Relaxed point defects in PtSeO3 (P21/m)

Each is one defect in a periodic cell, named by the atoms that it adds and removes. Nearby atoms may have rearranged, and its site needn't be the most stable one. Unless it was free, the lattice is the bulk crystal's, which may come from another functional.

O in place of one Pt atom (O37Pt11Se12, charge -2), loosely relaxed in r2SCAN+rVV10:
60
Lattice="5.2059 6.7731 -4.3254 5.2059 -6.7731 -4.3254 -10.5474 0 -3.6206" pbc="T T T"
Se -1.967 1.893 -10.109
O 6.703 -0.255 -9.574
O 1.413 -0.397 -9.436
O -0.327 1.68 -9.284
O -3.705 -0.19 -9.162
O -3.473 -2.829 -9.054
O -3.853 3.646 -9.043
O 9.446 0.403 -8.592
Pt 5.096 0.008 -8.407
Pt -0.114 -3.456 -8.199
Pt -0.108 -0.023 -8.204
Pt -0.024 3.371 -8.165
Pt -5.097 -3.269 -8.008
Pt -5.305 0.016 -7.944
O 8.47 0.475 -7.557
O 3.571 -3.781 -7.296
O 5.469 -1.649 -7.289
O 3.454 0.315 -7.289
O 0.161 -1.745 -7.156
O 3.478 3.021 -7.249
O -1.759 -3.805 -7.07
O 0.266 5.06 -7.094
O -1.656 0.357 -6.958
O -1.623 3.036 -6.996
O -4.897 -1.621 -6.817
O -5.263 4.883 -6.707
Se 7.156 -1.548 -6.533
Se 1.787 -1.781 -6.27
Se 3.197 1.658 -6.276
Se 1.89 5.163 -6.185
Se -2.049 -5.156 -6.088
Se -3.652 4.983 -6.111
Se 3.69 -5.045 -6.024
Se -1.882 1.716 -5.956
Se -3.307 -1.657 -5.928
Se -7.282 1.571 -5.777
O 5.373 -4.739 -5.719
O 4.821 1.643 -5.436
O 1.474 -3.106 -5.261
O 1.52 -0.41 -5.303
O -0.459 -5.103 -5.164
O 1.634 3.825 -5.184
O -0.266 1.712 -5.103
O -3.627 -3.041 -4.992
O -3.596 -0.335 -4.897
O -5.622 1.627 -4.941
O -3.675 3.696 -4.949
O -8.934 -0.445 -4.708
Pt 5.098 3.292 -4.277
Pt -0.125 -3.403 -4.092
Pt -0.014 -0.025 -4.037
Pt -0.019 3.425 -4.042
Pt -5.277 -0.033 -3.837
O 3.813 -3.675 -3.245
O 3.613 0.235 -3.157
O 3.46 2.906 -3.178
O 0.204 -1.739 -3.01
O -6.918 0.262 -2.724
O -1.471 0.346 -2.736
Se 1.841 -1.736 -2.056

O in place of one Pt atom (O37Pt11Se12, charge -1, atomic moments summing to 0.9 μB), loosely relaxed in r2SCAN+rVV10:
60
Lattice="5.2059 6.7731 -4.3254 5.2059 -6.7731 -4.3254 -10.5474 0 -3.6206" pbc="T T T"
Se -1.946 1.914 -9.937
O 1.448 -0.378 -9.454
O 6.779 -0.288 -9.526
O -0.288 1.717 -9.286
O -3.642 -2.942 -9.059
O -3.72 -0.272 -9.145
O -3.86 3.653 -9.092
Pt 5.137 0.01 -8.407
Pt -0.089 -3.43 -8.211
Pt -0.079 -0.014 -8.227
O 9.678 0.264 -8.244
Pt 0.022 3.412 -8.168
Pt -5.258 -3.314 -7.971
Pt -5.323 -0.013 -7.941
O 3.491 -3.723 -7.397
O 8.642 0.361 -7.431
O 5.443 -1.671 -7.31
O 3.486 0.326 -7.31
O 0.179 -1.715 -7.165
O 3.507 3.027 -7.249
O -1.718 -3.794 -7.073
O 0.313 5.084 -7.089
O -1.65 0.38 -7.019
O -1.601 3.075 -7.03
O -4.954 -1.665 -6.815
O -5.236 4.885 -6.723
Se 7.098 -1.642 -6.505
Se 1.797 -1.724 -6.263
Se 3.231 1.659 -6.283
Se 3.469 -4.987 -6.223
Se 1.924 5.133 -6.163
Se -1.984 -5.144 -6.081
Se -3.615 4.999 -6.123
Se -3.323 -1.657 -5.981
Se -1.894 1.735 -6.02
Se -7.251 1.584 -5.756
O 5.088 -4.836 -5.623
O 4.849 1.631 -5.429
O 1.492 -3.061 -5.267
O 1.523 -0.367 -5.285
O -0.385 -5.092 -5.164
O -0.285 1.724 -5.152
O 1.634 3.784 -5.181
O -3.581 -3.02 -4.994
O -3.592 -0.32 -4.97
O -3.648 3.717 -4.97
O -5.584 1.643 -4.944
O -8.999 -0.429 -4.674
Pt 5.114 3.293 -4.288
Pt -0.101 -3.387 -4.091
Pt -0.038 0.004 -4.067
Pt -0.027 3.424 -4.086
Pt -5.231 -0.016 -3.845
O 3.661 -3.737 -3.198
O 3.49 2.921 -3.154
O 3.615 0.249 -3.143
O 0.175 -1.701 -3.026
O -1.584 0.377 -2.857
O -6.858 0.271 -2.715
Se 1.81 -1.686 -2.058

Se in place of one O atom (O35Pt12Se13, charge -2), loosely relaxed in r2SCAN+rVV10:
60
Lattice="5.2059 6.7731 -4.3254 5.2059 -6.7731 -4.3254 -10.5474 0 -3.6206" pbc="T T T"
Se -2.034 1.695 -10.291
O -3.619 -0.384 -9.158
O 1.366 -0.333 -9.183
O -0.564 1.697 -9.165
O -3.628 3.771 -9.169
O -3.531 -3.07 -9.144
Pt 5.41 -0.108 -8.474
Pt -0.275 -3.351 -8.056
Pt -0.286 0.009 -8.09
Pt -0.288 3.381 -8.086
Pt -5.124 -3.439 -7.979
Pt -5.194 -0.001 -7.972
Pt -5.196 3.386 -7.975
O 8.96 0.333 -7.571
O 3.781 0.341 -7.372
O 3.774 3.04 -7.369
O -2.05 -3.699 -7.162
O 3.41 -3.736 -7.217
O 5.453 -1.839 -7.219
O 0.045 -1.647 -6.961
O -1.929 0.35 -6.978
O -1.93 3.045 -6.969
O 0.053 5.037 -6.959
O -4.912 -1.694 -6.897
O -4.922 5.078 -6.896
Se 7.125 -1.74 -6.56
Se 3.495 1.689 -6.394
Se 1.76 -1.453 -6.296
Se 1.764 4.838 -6.294
Se -2.477 -5.086 -6.174
Se 3.222 -5.079 -6.146
Se -2.218 1.694 -5.978
Se -7.205 1.693 -5.874
Se -3.419 -1.712 -5.823
Se -3.429 5.094 -5.827
Se 0.273 -5.088 -5.645
O 5.233 -5.078 -5.444
O 5.079 1.693 -5.445
O 1.451 -0.121 -5.281
O 1.448 3.506 -5.281
O 1.813 -2.723 -5.179
O -0.584 1.697 -5.151
O 1.828 6.107 -5.173
O -3.84 -3.054 -4.854
O -3.786 -0.374 -4.846
O -8.756 -0.313 -4.821
O -5.711 1.693 -4.801
O -3.795 3.76 -4.845
Pt 0.187 -3.285 -4.161
Pt -0.159 0.077 -4.039
Pt -0.16 3.312 -4.035
Pt -10.343 0.049 -3.653
Pt -5.473 -0.037 -3.737
O 3.755 -3.73 -3.262
O 3.735 0.345 -3.217
O 3.737 3.045 -3.211
O 0.248 -1.553 -2.912
O -7.254 0.314 -2.858
O -1.801 0.361 -2.904
Se 1.914 -1.64 -2.237

Se in place of one O atom (O35Pt12Se13, charge -1, atomic moments summing to 0.7 μB), loosely relaxed in r2SCAN+rVV10:
60
Lattice="5.2059 6.7731 -4.3254 5.2059 -6.7731 -4.3254 -10.5474 0 -3.6206" pbc="T T T"
Se -2.05 1.693 -10.248
O 1.389 -0.333 -9.201
O -0.541 1.694 -9.187
O -3.621 3.785 -9.15
O -3.586 -3.095 -9.112
O -3.62 -0.399 -9.144
Pt 5.356 -0.12 -8.428
Pt -0.282 -3.357 -8.091
Pt -0.267 0.003 -8.115
Pt -0.265 3.383 -8.113
Pt -5.197 -3.41 -7.959
Pt -5.197 -0.008 -7.973
Pt -5.197 3.394 -7.976
O 8.897 0.333 -7.561
O 3.738 0.338 -7.323
O 3.743 3.058 -7.311
O -2.029 -3.688 -7.154
O 3.519 -3.737 -7.197
O 5.49 -1.856 -7.235
O 0.052 -1.662 -6.998
O -1.901 0.345 -6.997
O -1.897 3.045 -6.989
O 0.063 5.05 -7.001
O -4.927 -1.7 -6.891
O -4.932 5.085 -6.891
Se 7.143 -1.764 -6.522
Se 1.764 -1.5 -6.313
Se 3.485 1.695 -6.341
Se 1.77 4.889 -6.308
Se -2.445 -5.089 -6.203
Se 3.333 -5.079 -6.164
Se -2.177 1.693 -6.001
Se -7.225 1.695 -5.908
Se -3.413 -1.705 -5.832
Se -3.42 5.085 -5.831
Se 0.148 -5.081 -5.546
O 5.065 -5.08 -5.424
O 5.093 1.692 -5.438
O 1.475 -0.141 -5.331
O 1.472 3.529 -5.332
O 1.764 -2.76 -5.186
O -0.532 1.694 -5.184
O 1.769 6.147 -5.177
O -3.816 -3.057 -4.879
O -3.788 -0.364 -4.857
O -3.803 3.747 -4.856
O -8.795 -0.285 -4.78
O -5.735 1.692 -4.83
Pt 0.145 -3.264 -4.11
Pt -0.094 0.076 -4.072
Pt -0.1 3.312 -4.073
Pt -5.477 -0.034 -3.773
Pt -10.407 0.024 -3.631
O 3.694 -3.726 -3.238
O 3.72 0.342 -3.237
O 3.725 3.049 -3.232
O 0.306 -1.531 -2.922
O -1.682 0.349 -2.87
O -7.224 0.29 -2.838
Se 1.951 -1.615 -2.188

Pt in place of one O atom (O35Pt13Se12, charge +2), loosely relaxed in r2SCAN+rVV10:
60
Lattice="5.2059 6.7731 -4.3254 5.2059 -6.7731 -4.3254 -10.5474 0 -3.6206" pbc="T T T"
Se -1.991 1.695 -10.018
O 1.52 -0.349 -9.281
O -3.864 -3.074 -9.155
O -3.761 -0.351 -9.08
O -0.352 1.698 -9.144
O -3.778 3.743 -9.097
Pt 10.365 0.001 -8.611
Pt 5.416 0.222 -8.422
Pt -0.176 -3.404 -8.173
Pt -0.084 -0.023 -8.117
Pt -0.077 3.415 -8.114
Pt -5.389 -3.381 -7.895
Pt -5.349 -0.011 -7.916
Pt -5.356 3.396 -7.923
O 5.568 -1.638 -7.487
O 8.831 0.335 -7.372
O 3.741 2.98 -7.36
O -1.967 -3.706 -7.295
O 3.605 -3.692 -7.291
O 3.759 0.375 -7.347
O 0.187 -1.751 -7.05
O -1.691 0.332 -6.974
O -1.693 3.063 -6.983
O 0.199 5.14 -7.047
O -5.04 -1.686 -6.829
O -5.049 5.078 -6.841
Se 3.269 -5.065 -6.354
Se 7.102 -1.705 -6.433
Se 1.872 -1.674 -6.252
Se 3.371 1.681 -6.324
Se 1.89 5.07 -6.256
Se -1.991 -5.088 -6.229
Pt 0.29 -5.091 -6.171
Se -1.983 1.701 -6.017
Se -3.422 -1.671 -5.928
Se -7.332 1.687 -5.855
Se -3.438 5.063 -5.937
O 4.922 1.69 -5.363
O 4.802 -5.076 -5.321
O 1.567 -0.317 -5.289
O 1.584 3.707 -5.305
O 1.814 -3.003 -5.172
O 1.834 6.399 -5.172
O -0.355 1.702 -5.117
O -3.677 -3.03 -4.948
O -3.707 -0.318 -4.918
O -5.705 1.69 -4.95
O -3.713 3.715 -4.919
Pt 0.19 -3.618 -4.11
Pt -0.032 -0.016 -4.125
Pt -0.004 3.412 -4.124
Pt -5.381 0.01 -3.851
O 0.287 -1.753 -3.158
O 3.58 0.316 -3.164
O 3.574 3.055 -3.164
O 3.62 -3.718 -3.045
O -7.171 0.303 -2.971
O -1.628 0.334 -2.975
Se 1.845 -1.687 -2.15
O 1.462 -0.314 -1.242

Pt in place of one O atom (O35Pt13Se12, charge -2), loosely relaxed in r2SCAN+rVV10:
60
Lattice="5.2059 6.7731 -4.3254 5.2059 -6.7731 -4.3254 -10.5474 0 -3.6206" pbc="T T T"
Pt -0.016 0.106 -11.952
Se -2.111 1.728 -10.109
O -0.424 1.62 -9.214
O -3.666 -2.995 -9.08
O -3.607 -0.317 -9.099
O -3.582 3.844 -9.072
O 1.583 -0.418 -9.042
Pt 5.16 -0.019 -8.439
Pt -0.144 -3.43 -8.153
Pt -0.19 3.35 -8.177
Pt -0.145 -0.031 -8.11
Pt -5.2 0.112 -7.98
Pt -5.26 -3.304 -7.89
Pt -5.217 3.52 -7.93
O 8.444 0.475 -7.591
O 5.538 -1.699 -7.338
O 3.536 3.01 -7.286
O 3.661 -3.776 -7.141
O 3.654 0.32 -7.147
O 0.037 5.081 -7.136
O -1.748 -3.698 -6.958
O 0.118 -1.742 -7.042
O -1.781 0.35 -7.014
O -1.749 3.023 -6.953
O -4.989 -1.556 -6.869
O -4.984 5.12 -6.673
Se 7.169 -1.671 -6.48
Se 1.69 5.078 -6.361
Se 1.773 -1.754 -6.279
Se 3.388 1.708 -6.21
Se 3.449 -5.112 -6.101
Se -2.197 -5.104 -6.05
Se -3.348 -1.71 -5.953
Se -2.024 1.671 -5.97
Se -7.152 1.768 -5.897
Se -3.346 5.093 -5.851
O 5.063 1.826 -5.44
O 5.067 -5.05 -5.251
O 1.534 -3.126 -5.3
O 1.538 -0.406 -5.266
O 1.502 3.727 -5.334
O 1.5 6.416 -5.34
O -0.376 -5.173 -5.21
O -0.372 1.669 -5.114
O -3.811 -3.067 -5.034
O -5.543 1.706 -5.024
O -3.438 -0.433 -4.87
O -3.674 3.684 -4.879
Pt -0.091 -3.472 -4.162
Pt -0.049 -0.046 -4.074
Pt -0.018 3.369 -4.067
Pt -5.391 -0.007 -3.956
Pt -7.862 0.223 -3.392
O 3.673 0.498 -3.378
O 3.692 3.174 -3.214
O 3.695 -3.685 -3.095
O 0.236 -1.774 -3.074
O -1.528 0.301 -2.767
Se 1.972 -1.83 -2.422
O 1.902 -0.334 -1.667

Pt in place of one O atom (O35Pt13Se12, charge -1, atomic moments summing to 0.9 μB), loosely relaxed in r2SCAN+rVV10:
60
Lattice="5.2059 6.7731 -4.3254 5.2059 -6.7731 -4.3254 -10.5474 0 -3.6206" pbc="T T T"
Pt -0.071 -0.001 -12.226
Se -2.024 1.689 -10.089
O -0.396 1.667 -9.203
O -3.704 -3.025 -9.091
O 1.529 -0.409 -9.144
O -3.706 -0.334 -9.099
O -3.616 3.719 -9.102
Pt 5.207 -0.002 -8.445
Pt -0.154 3.39 -8.158
Pt -0.151 -3.398 -8.124
Pt -0.129 -0.019 -8.113
Pt -5.305 0.03 -7.954
Pt -5.24 3.408 -7.954
Pt -5.31 -3.357 -7.928
O 8.778 0.348 -7.456
O 5.512 -1.696 -7.357
O 3.599 -3.719 -7.266
O 3.603 3.042 -7.28
O 3.63 0.335 -7.245
O 0.098 5.103 -7.104
O 0.16 -1.712 -7.038
O -1.76 0.36 -7.011
O -1.743 3.04 -6.984
O -1.709 -3.602 -6.872
O -5.033 -1.643 -6.862
O -4.923 5.049 -6.824
Se 7.125 -1.682 -6.471
Se 1.823 -1.703 -6.27
Se 3.343 1.699 -6.278
Se 1.765 5.086 -6.333
Se 3.345 -5.058 -6.248
Se -3.399 -1.677 -5.961
Se -1.993 1.691 -5.983
Se -2.063 -5.011 -5.928
Se -7.2 1.754 -5.864
Se -3.348 5.047 -5.859
O 4.952 -5.038 -5.386
O 4.971 1.725 -5.417
O 1.606 -3.062 -5.272
O 1.589 -0.363 -5.252
O 1.554 3.734 -5.322
O 1.585 6.419 -5.295
O -0.275 -5.124 -5.202
O -0.339 1.689 -5.16
O -3.767 -3.027 -4.993
O -5.6 1.725 -4.972
O -8.88 -0.413 -4.926
O -3.576 -0.358 -4.929
O -3.711 3.664 -4.896
Pt -0.002 -3.433 -4.127
Pt -0.019 -0.01 -4.09
Pt -0.012 3.389 -4.108
Pt -5.385 0.005 -3.913
O 3.636 -3.743 -3.156
Pt -7.808 0.329 -3.243
O 3.61 0.398 -3.24
O 3.661 3.107 -3.237
O 0.288 -1.727 -3.051
O -1.594 0.347 -2.897
Se 1.968 -1.812 -2.291

Pt in place of one Se atom (O36Pt13Se11, charge -2), loosely relaxed in r2SCAN+rVV10:
60
Lattice="5.2059 6.7731 -4.3254 5.2059 -6.7731 -4.3254 -10.5474 0 -3.6206" pbc="T T T"
Se -2.124 1.692 -10.367
O 1.429 -0.066 -9.356
O -0.59 1.692 -9.299
O -3.613 -3.11 -9.199
O -3.604 -0.415 -9.167
O -3.605 3.805 -9.175
O 1.301 -2.784 -9.093
Pt 5.337 0.046 -8.441
Pt -0.235 0.067 -8.195
Pt -0.237 3.316 -8.19
Pt -0.384 -3.284 -7.952
Pt -5.132 -0.037 -7.922
Pt -5.132 3.425 -7.926
O 8.868 0.335 -7.657
O 5.511 -1.77 -7.373
O 3.522 -3.738 -7.342
O 3.792 0.333 -7.194
O 3.789 3.043 -7.203
O 0.042 -1.548 -6.989
O -1.87 0.346 -7.044
O -1.872 3.037 -7.039
O 0.047 4.932 -6.986
O -4.844 5.175 -6.954
O -4.843 -1.788 -6.945
O -1.989 -6.662 -6.819
O -1.977 -3.503 -6.801
O -6.705 0.33 -6.731
O -6.7 3.057 -6.727
Se 7.139 -1.752 -6.585
Se 3.274 -5.082 -6.327
Se 1.763 -1.604 -6.338
Se 1.765 4.989 -6.335
Se 3.495 1.692 -6.234
Pt -2.828 -5.084 -6.02
Se -2.101 1.69 -6.031
Se -3.316 -1.802 -5.83
Se -7.158 1.694 -5.813
Se -3.312 5.186 -5.832
O 4.944 -5.078 -5.54
O 1.67 -2.963 -5.341
O 1.59 -0.273 -5.276
O -0.438 1.692 -5.254
O 5.114 1.693 -5.321
O 1.594 3.659 -5.273
O 1.668 6.35 -5.339
O 0.013 -5.083 -5.125
O -3.779 -3.321 -5.027
O -8.823 -0.273 -4.883
O -3.898 -0.602 -4.76
O -5.797 1.692 -4.597
Pt 5.324 -3.425 -4.429
Pt 0.133 -3.439 -4.119
Pt -0.053 0.034 -4.146
Pt -0.047 3.346 -4.142
Pt -5.59 -0.108 -3.629
O 3.662 -3.72 -3.324
O 0.295 -1.624 -3.055
O -1.686 0.343 -3.016
Se 1.928 -1.632 -2.269
Pt 0.118 0.038 -0.11

Pt in place of one Se atom (O36Pt13Se11, charge -1, atomic moments summing to 0.9 μB), loosely relaxed in r2SCAN+rVV10:
60
Lattice="5.2059 6.7731 -4.3254 5.2059 -6.7731 -4.3254 -10.5474 0 -3.6206" pbc="T T T"
Se -1.97 1.693 -10.261
O 6.638 -0.311 -9.581
O 1.592 -0.103 -9.394
O -3.645 -3.099 -9.258
O -0.369 1.702 -9.33
O -3.598 -0.388 -9.183
O -3.611 3.761 -9.204
O 1.457 -2.817 -9.146
Pt 5.049 0.046 -8.382
Pt -0.068 0.068 -8.219
Pt -0.075 3.335 -8.213
Pt -0.253 -3.304 -8.062
Pt -5.193 -3.417 -8.033
Pt -5.128 -0.027 -7.934
Pt -5.133 3.398 -7.944
O 8.93 0.333 -7.59
O 5.442 -1.703 -7.336
O 3.491 -3.73 -7.247
O -1.929 -3.53 -7.062
O 0.106 -1.583 -7.053
O 3.537 0.325 -7.097
O -1.717 0.356 -7.095
O -1.723 3.04 -7.086
O 3.535 3.032 -7.099
O 0.1 4.984 -7.045
O -4.787 5.145 -6.955
O -4.781 -1.77 -6.94
O -6.716 0.319 -6.757
O -6.722 3.05 -6.768
Se 7.115 -1.723 -6.604
Se 3.27 -5.079 -6.243
Se 1.725 -1.713 -6.218
Se 1.727 5.096 -6.219
Pt -2.594 -5.071 -6.062
Se -2.012 1.694 -6.09
Se 3.343 1.681 -6.099
Se -3.234 -1.76 -5.889
Se -3.241 5.156 -5.905
Se -7.112 1.687 -5.818
O 4.951 -5.083 -5.495
O 1.415 -3.086 -5.272
O 5.049 1.683 -5.346
O 1.521 -0.373 -5.175
O -0.427 1.694 -5.167
O 1.525 3.75 -5.186
O -0.53 -5.094 -5.069
O -3.609 -3.268 -5.046
O -8.861 -0.306 -4.939
O -3.743 -0.556 -4.805
O -5.645 1.7 -4.743
Pt -0.167 -3.451 -4.065
Pt -0.12 -0.006 -4.082
Pt -0.105 3.386 -4.076
Pt -5.455 -0.063 -3.731
Pt -10.405 0.022 -3.713
O 3.721 -3.724 -3.271
O 0.202 -1.697 -3.022
O -1.729 0.346 -2.93
O -7.164 0.187 -2.796
Se 1.884 -1.675 -2.298
